Relaxed crystal structures

Ga3O4F (Pnnm), relaxed in r2SCAN:
{"group": "Pnnm", "cell": {"a": 7.876, "b": 8.942, "c": 5.904}, "sites": [["Ga", "4e", 0, 0, 0.2614], ["Ga", "4g", 0.3461, 0.0814, 0.5], ["Ga", "4g", 0.2415, 0.2366, 0], ["F", "4g", 0.4199, 0.3803, 0.5], ["O", "4g", 0.4161, 0.3729, 0], ["O", "4g", 0.0755, 0.3802, 0], ["O", "8h", 0.2172, 0.112, 0.2455]]}

Ga3O4F (Pnnm), relaxed in r2SCAN:
{"group": "Pnnm", "cell": {"a": 7.792, "b": 8.657, "c": 6.056}, "sites": [["Ga", "4e", 0, 0, 0.2331], ["Ga", "4g", 0.363, 0.1234, 0.5], ["Ga", "4g", 0.2096, 0.2236, 0], ["O", "4g", 0.4363, 0.3568, 0.5], ["F", "4g", 0.428, 0.3613, 0], ["O", "4g", 0.0995, 0.4012, 0], ["O", "8h", 0.2176, 0.1123, 0.2555]]}

Sc3O4F (Cmc21), relaxed in r2SCAN:
{"group": "Cmc2_1", "cell": {"a": 3.971, "b": 10.337, "c": 10.42}, "sites": [["Sc", "4a", 0, 0.1959, 0.255], ["Sc", "4a", 0, 0.1576, 0.5549], ["Sc", "4a", 0, 0.1336, 0.9254], ["O", "4a", 0, 0.7638, 0.2496], ["F", "4a", 0, 0.0371, 0.1198], ["O", "4a", 0, 0.0542, 0.3869], ["O", "4a", 0, 0.2877, 0.0702], ["O", "4a", 0, 0.3128, 0.4222]]}

Y3O4F (Cmc21), relaxed in r2SCAN:
{"group": "Cmc2_1", "cell": {"a": 4.213, "b": 11.314, "c": 11.297}, "sites": [["Y", "4a", 0, 0.1902, 0.255], ["Y", "4a", 0, 0.1563, 0.557], ["Y", "4a", 0, 0.1336, 0.9249], ["O", "4a", 0, 0.7652, 0.2495], ["F", "4a", 0, 0.037, 0.1179], ["O", "4a", 0, 0.0531, 0.3901], ["O", "4a", 0, 0.2798, 0.0716], ["O", "4a", 0, 0.3043, 0.4206]]}

Rb3TaO4 (P213), relaxed in r2SCAN:
{"group": "P2_13", "cell": {"a": 8.886}, "sites": [["Ta", "4a", -0.013, -0.013, -0.013], ["Rb", "4a", 0.2818, 0.2818, 0.2818], ["Rb", "4a", 0.5255, 0.5255, 0.5255], ["Rb", "4a", 0.7571, 0.7571, 0.7571], ["O", "4a", 0.1066, 0.1066, 0.1066], ["O", "12b", 0.039, 0.0093, 0.7855]]}

K3TaO4 (Pnma), relaxed in r2SCAN:
{"group": "Pnma", "cell": {"a": 6.75, "b": 8.43, "c": 10.093}, "sites": [["K", "4c", 0.1579, 0.25, -0.0728], ["K", "8d", 0.1312, 0.4726, 0.2036], ["Ta", "4c", 0.1419, 0.25, 0.4864], ["O", "4c", -0.0729, 0.25, 0.3709], ["O", "4c", 0.0662, 0.25, 0.6649], ["O", "8d", 0.2023, 0.5742, 0.9513]]}

Sc3O4F (Cc), relaxed in r2SCAN:
{"group": "Cc", "cell": {"a": 10.806, "b": 5.366, "c": 7.318, "beta": 111.49}, "sites": [["Sc", "4a", 0, 0.502, 0], ["Sc", "4a", 0.1108, -0.0099, 0.2133], ["Sc", "4a", 0.8592, -0.0198, 0.77], ["O", "4a", -0.0171, 0.3011, 0.2406], ["O", "4a", 0.0638, 0.8422, 0.4418], ["O", "4a", 0.912, 0.1638, 0.5528], ["O", "4a", 0.1768, 0.3392, 0.6504], ["F", "4a", 0.7986, 0.6593, 0.3382]]}

Sc3O4F (Pnma), relaxed in r2SCAN:
{"group": "Pnma", "cell": {"a": 10.435, "b": 3.97, "c": 10.309}, "sites": [["Sc", "4c", 0.2593, 0.25, 0.4443], ["Sc", "4c", 0.5554, 0.25, 0.3942], ["Sc", "4c", 0.9261, 0.25, 0.3969], ["O", "4c", 0.2454, 0.25, 0.0117], ["F", "4c", 0.1193, 0.25, 0.2956], ["O", "4c", 0.3864, 0.25, 0.2947], ["O", "4c", 0.0769, 0.25, 0.5458], ["O", "4c", 0.4288, 0.25, 0.5549]]}

Sc3O4F (C2/m), relaxed in r2SCAN:
{"group": "C2/m", "cell": {"a": 10.357, "b": 3.982, "c": 10.424, "beta": 89.81}, "sites": [["Sc", "4i", 0.1947, 0, 0.2629], ["Sc", "4i", 0.1369, 0, 0.559], ["Sc", "4i", 0.1545, 0, 0.9291], ["O", "4i", 0.7601, 0, 0.2471], ["F", "4i", 0.0434, 0, 0.1114], ["O", "4i", 0.047, 0, 0.381], ["O", "4i", 0.2995, 0, 0.0708], ["O", "4i", 0.3043, 0, 0.4248]]}
